Relaxed surfaces of SmFe2B6 (Immm)

Miller indices refer to the conventional cell with roughly a = 3.2 Å, b = 6.2 Å, c = 8.2 Å. A slab's termination, or an adsorbate's site, needn't be the most stable one. Unless it was free, the lattice is the bulk crystal's, which may come from another functional.

A (121) slab (48 B, 16 Fe and 8 Sm atoms), relaxed in RPBE:
72
Lattice="7.0511 0 0 0.0939 10.853 0 0 0 22.9071" pbc="T T F"
B 0.447 1.715 7.848
B 0.494 7.141 7.848
B 3.516 0.866 7.939
B 6.948 3.301 7.869
B 3.563 6.292 7.939
B 6.995 8.727 7.869
Fe 5.488 1.836 8.121
Fe 5.535 7.262 8.121
Sm 2.826 3.611 8.152
Sm 2.873 9.037 8.152
B 1.872 0.852 8.395
B 1.919 6.278 8.395
B 5.477 3.781 8.6
Fe 7.042 5.274 8.613
B 4.838 5.359 8.571
B 5.524 9.207 8.6
Fe 7.089 10.7 8.613
B 4.885 10.786 8.571
B 5.575 0.897 9.921
B 4.895 2.545 9.912
B 5.622 6.323 9.921
B 4.942 7.972 9.912
B 1.511 5.334 9.967
B 1.557 10.761 9.967
Fe 3.409 0.966 10.088
Fe 3.456 6.392 10.088
Sm 0.675 2.683 10.428
Sm 0.722 8.109 10.428
B 6.827 0.006 10.729
Fe 4.936 4.427 10.721
B 6.874 5.433 10.729
Fe 4.983 9.854 10.721
B 2.724 4.446 10.818
B 2.771 9.873 10.818
B 3.389 2.845 10.852
B 3.436 8.272 10.852
B 3.433 0.001 12.089
B 2.767 1.602 12.055
B 3.48 5.428 12.089
B 2.814 7.028 12.055
Fe 1.221 0.02 12.186
B 6.38 4.441 12.178
Fe 1.268 5.447 12.186
B 6.427 9.868 12.178
Sm 5.482 1.765 12.479
Sm 5.529 7.191 12.479
Fe 2.748 3.482 12.819
Fe 2.795 8.908 12.819
B 4.693 4.54 12.94
B 4.74 9.966 12.94
B 1.262 1.902 12.995
B 0.582 3.551 12.986
B 1.309 7.329 12.995
B 0.629 8.977 12.986
B 0.68 0.667 14.308
B 1.366 4.515 14.337
Fe 6.212 4.6 14.294
B 0.727 6.093 14.308
B 1.413 9.941 14.337
Fe 6.259 10.027 14.294
B 4.285 3.596 14.512
B 4.332 9.022 14.512
Sm 3.331 0.837 14.755
Fe 0.669 2.611 14.786
Sm 3.378 6.263 14.755
Fe 0.716 8.038 14.786
B 6.26 1.146 15.038
B 2.641 3.582 14.968
B 6.307 6.573 15.038
B 2.688 9.008 14.968
B 5.709 2.733 15.059
B 5.756 8.159 15.059

A (121) slab with H added as an adsorbate (48 B, 16 Fe, 1 H and 8 Sm atoms), relaxed in RPBE with the first 36 atoms held:
73
Lattice="7.0511 0 0 0.0939 10.853 0 0 0 22.9071" pbc="T T F"
B 0.447 1.715 6.598
B 6.948 3.301 6.619
B 0.494 7.141 6.598
B 6.995 8.727 6.619
B 3.516 0.866 6.689
B 3.563 6.292 6.689
Fe 5.488 1.836 6.871
Sm 2.826 3.611 6.902
Fe 5.535 7.262 6.871
Sm 2.873 9.037 6.902
B 1.872 0.852 7.145
B 1.919 6.278 7.145
B 5.477 3.781 7.35
B 4.838 5.359 7.321
B 5.524 9.207 7.35
B 4.885 10.786 7.321
Fe 7.042 5.274 7.363
Fe 7.089 10.7 7.363
B 5.575 0.897 8.671
B 4.895 2.545 8.662
B 1.511 5.334 8.717
B 5.622 6.323 8.671
B 4.942 7.972 8.662
B 1.557 10.761 8.717
Fe 3.409 0.966 8.838
Fe 3.456 6.392 8.838
Sm 0.675 2.683 9.178
Sm 0.722 8.109 9.178
B 6.827 0.006 9.479
Fe 4.936 4.427 9.471
B 6.874 5.433 9.479
Fe 4.983 9.854 9.471
B 3.389 2.845 9.602
B 2.724 4.446 9.568
B 3.436 8.272 9.602
B 2.771 9.873 9.568
B 3.434 0 10.84
B 2.768 1.596 10.806
B 3.477 5.428 10.837
B 2.813 7.028 10.803
Fe 1.219 0.021 10.931
B 6.381 4.436 10.923
B 6.429 9.868 10.922
Fe 1.265 5.446 10.953
Sm 5.482 1.765 11.221
Sm 5.529 7.194 11.227
Fe 2.741 3.464 11.592
Fe 2.79 8.908 11.57
B 1.263 1.902 11.75
B 0.575 3.539 11.74
B 4.691 4.545 11.682
B 1.307 7.338 11.737
B 0.627 8.981 11.734
B 4.744 9.957 11.678
B 1.38 4.527 13.03
Fe 6.218 4.615 13.032
B 0.722 6.105 13.046
Fe 6.257 10.037 13.036
B 0.675 0.658 13.055
B 1.412 9.942 13.095
B 4.3 3.613 13.223
B 4.337 9.029 13.265
Sm 3.334 0.82 13.474
Sm 3.39 6.279 13.503
Fe 0.723 8.042 13.533
Fe 0.637 2.597 13.565
B 2.694 9.013 13.72
B 6.248 1.136 13.786
B 5.709 2.744 13.794
B 2.661 3.643 13.76
B 6.31 6.58 13.788
B 5.761 8.168 13.811
H 2.191 2.783 14.613

A (121) slab with H added as an adsorbate (48 B, 16 Fe, 1 H and 8 Sm atoms), relaxed in RPBE with the first 36 atoms held:
73
Lattice="7.0511 0 0 0.0939 10.853 0 0 0 22.9071" pbc="T T F"
B 0.447 1.715 6.598
B 6.948 3.301 6.619
B 0.494 7.141 6.598
B 6.995 8.727 6.619
B 3.516 0.866 6.689
B 3.563 6.292 6.689
Fe 5.488 1.836 6.871
Sm 2.826 3.611 6.902
Fe 5.535 7.262 6.871
Sm 2.873 9.037 6.902
B 1.872 0.852 7.145
B 1.919 6.278 7.145
B 5.477 3.781 7.35
B 4.838 5.359 7.321
B 5.524 9.207 7.35
B 4.885 10.786 7.321
Fe 7.042 5.274 7.363
Fe 7.089 10.7 7.363
B 5.575 0.897 8.671
B 4.895 2.545 8.662
B 1.511 5.334 8.717
B 5.622 6.323 8.671
B 4.942 7.972 8.662
B 1.557 10.761 8.717
Fe 3.409 0.966 8.838
Fe 3.456 6.392 8.838
Sm 0.675 2.683 9.178
Sm 0.722 8.109 9.178
B 6.827 0.006 9.479
Fe 4.936 4.427 9.471
B 6.874 5.433 9.479
Fe 4.983 9.854 9.471
B 3.389 2.845 9.602
B 2.724 4.446 9.568
B 3.436 8.272 9.602
B 2.771 9.873 9.568
B 3.432 0.002 10.839
B 2.758 1.601 10.803
B 3.484 5.428 10.836
B 2.82 7.032 10.8
Fe 1.215 0.023 10.942
B 6.381 4.443 10.938
Fe 1.286 5.456 10.914
B 6.426 9.866 10.921
Sm 5.479 1.769 11.229
Sm 5.543 7.183 11.248
Fe 2.748 3.479 11.567
Fe 2.801 8.909 11.568
B 0.566 3.556 11.749
B 4.699 4.543 11.689
B 1.304 7.333 11.731
B 0.63 8.977 11.731
B 4.739 9.967 11.687
B 1.258 1.904 11.75
B 0.725 6.112 12.977
Fe 6.266 10.01 13.031
B 0.68 0.663 13.069
B 1.35 4.519 13.076
Fe 6.188 4.6 13.08
B 1.421 9.94 13.075
B 4.265 3.574 13.251
B 4.342 9.012 13.257
Sm 3.333 0.834 13.509
Fe 0.668 2.603 13.537
Sm 3.345 6.259 13.484
Fe 0.747 8.045 13.536
B 2.626 3.582 13.718
B 2.692 8.993 13.718
B 6.255 1.134 13.79
B 5.693 2.704 13.805
B 5.78 8.17 13.804
B 6.34 6.557 13.873
H 5.95 5.571 14.611

A (121) slab with CO added as an adsorbate (48 B, 1 C, 16 Fe, 1 O and 8 Sm atoms), relaxed in RPBE with the first 36 atoms held:
74
Lattice="7.0511 0 0 0.0939 10.853 0 0 0 22.9071" pbc="T T F"
B 0.447 1.715 6.598
B 6.948 3.301 6.619
B 0.494 7.141 6.598
B 6.995 8.727 6.619
B 3.516 0.866 6.689
B 3.563 6.292 6.689
Fe 5.488 1.836 6.871
Sm 2.826 3.611 6.902
Fe 5.535 7.262 6.871
Sm 2.873 9.037 6.902
B 1.872 0.852 7.145
B 1.919 6.278 7.145
B 5.477 3.781 7.35
B 4.838 5.359 7.321
B 5.524 9.207 7.35
B 4.885 10.786 7.321
Fe 7.042 5.274 7.363
Fe 7.089 10.7 7.363
B 5.575 0.897 8.671
B 4.895 2.545 8.662
B 1.511 5.334 8.717
B 5.622 6.323 8.671
B 4.942 7.972 8.662
B 1.557 10.761 8.717
Fe 3.409 0.966 8.838
Fe 3.456 6.392 8.838
Sm 0.675 2.683 9.178
Sm 0.722 8.109 9.178
B 6.827 0.006 9.479
Fe 4.936 4.427 9.471
B 6.874 5.433 9.479
Fe 4.983 9.854 9.471
B 3.389 2.845 9.602
B 2.724 4.446 9.568
B 3.436 8.272 9.602
B 2.771 9.873 9.568
B 2.773 1.596 10.835
B 3.481 5.431 10.838
B 2.813 7.026 10.803
B 3.529 10.851 10.845
Fe 1.228 0.021 10.906
B 6.378 4.444 10.929
Fe 1.265 5.443 10.946
B 6.43 9.873 10.923
Sm 5.475 1.754 11.224
Sm 5.527 7.192 11.227
Fe 2.768 3.477 11.582
Fe 2.787 8.905 11.566
B 0.589 3.54 11.733
B 4.694 4.546 11.684
B 1.305 7.338 11.732
B 0.63 8.99 11.73
B 4.744 9.956 11.681
B 1.275 1.911 11.755
B 0.661 0.669 13.019
B 1.375 4.547 12.978
Fe 6.212 4.597 13.037
B 0.719 6.11 13.043
Fe 6.246 10.036 13.046
B 1.403 9.951 13.089
B 4.298 3.611 13.216
B 4.331 9.02 13.263
Sm 3.388 6.288 13.515
Fe 0.718 8.044 13.521
Sm 3.346 0.779 13.573
Fe 0.633 2.606 13.613
B 2.68 9.008 13.711
B 6.253 1.147 13.794
B 5.685 2.754 13.823
B 2.625 3.684 13.806
B 6.309 6.577 13.792
B 5.754 8.161 13.817
C 2.046 2.662 14.882
O 2.48 1.974 15.806

A (121) slab with CO added as an adsorbate (48 B, 1 C, 16 Fe, 1 O and 8 Sm atoms), relaxed in RPBE with the first 36 atoms held:
74
Lattice="7.0511 0 0 0.0939 10.853 0 0 0 22.9071" pbc="T T F"
B 0.447 1.715 6.598
B 6.948 3.301 6.619
B 0.494 7.141 6.598
B 6.995 8.727 6.619
B 3.516 0.866 6.689
B 3.563 6.292 6.689
Fe 5.488 1.836 6.871
Sm 2.826 3.611 6.902
Fe 5.535 7.262 6.871
Sm 2.873 9.037 6.902
B 1.872 0.852 7.145
B 1.919 6.278 7.145
B 5.477 3.781 7.35
B 4.838 5.359 7.321
B 5.524 9.207 7.35
B 4.885 10.786 7.321
Fe 7.042 5.274 7.363
Fe 7.089 10.7 7.363
B 5.575 0.897 8.671
B 4.895 2.545 8.662
B 1.511 5.334 8.717
B 5.622 6.323 8.671
B 4.942 7.972 8.662
B 1.557 10.761 8.717
Fe 3.409 0.966 8.838
Fe 3.456 6.392 8.838
Sm 0.675 2.683 9.178
Sm 0.722 8.109 9.178
B 6.827 0.006 9.479
Fe 4.936 4.427 9.471
B 6.874 5.433 9.479
Fe 4.983 9.854 9.471
B 3.389 2.845 9.602
B 2.724 4.446 9.568
B 3.436 8.272 9.602
B 2.771 9.873 9.568
B 3.439 0.007 10.838
B 2.762 1.598 10.805
B 3.488 5.431 10.839
B 2.823 7.042 10.833
Fe 1.217 0.02 10.941
B 6.386 4.443 10.928
Fe 1.288 5.453 10.898
B 6.434 9.857 10.937
Sm 5.484 1.769 11.233
Sm 5.549 7.189 11.23
Fe 2.742 3.478 11.563
Fe 2.834 8.929 11.552
B 1.257 1.904 11.745
B 0.579 3.564 11.737
B 4.695 4.533 11.685
B 4.747 9.972 11.694
B 1.331 7.341 11.781
B 0.626 8.95 11.766
B 0.666 0.67 13.049
B 0.705 6.097 12.981
B 1.408 9.937 13.032
Fe 6.257 10.013 13.04
B 1.345 4.525 13.103
Fe 6.187 4.62 13.058
B 4.276 3.597 13.27
B 4.338 9.02 13.271
Sm 3.323 0.843 13.507
Fe 0.668 2.618 13.526
Sm 3.365 6.245 13.501
B 2.697 9.067 13.649
B 2.628 3.586 13.718
Fe 0.701 7.999 13.742
B 6.262 1.157 13.796
B 5.702 2.739 13.826
B 6.255 6.514 13.773
B 5.739 8.162 13.812
C 1.231 7.758 15.413
O 1.602 7.542 16.504
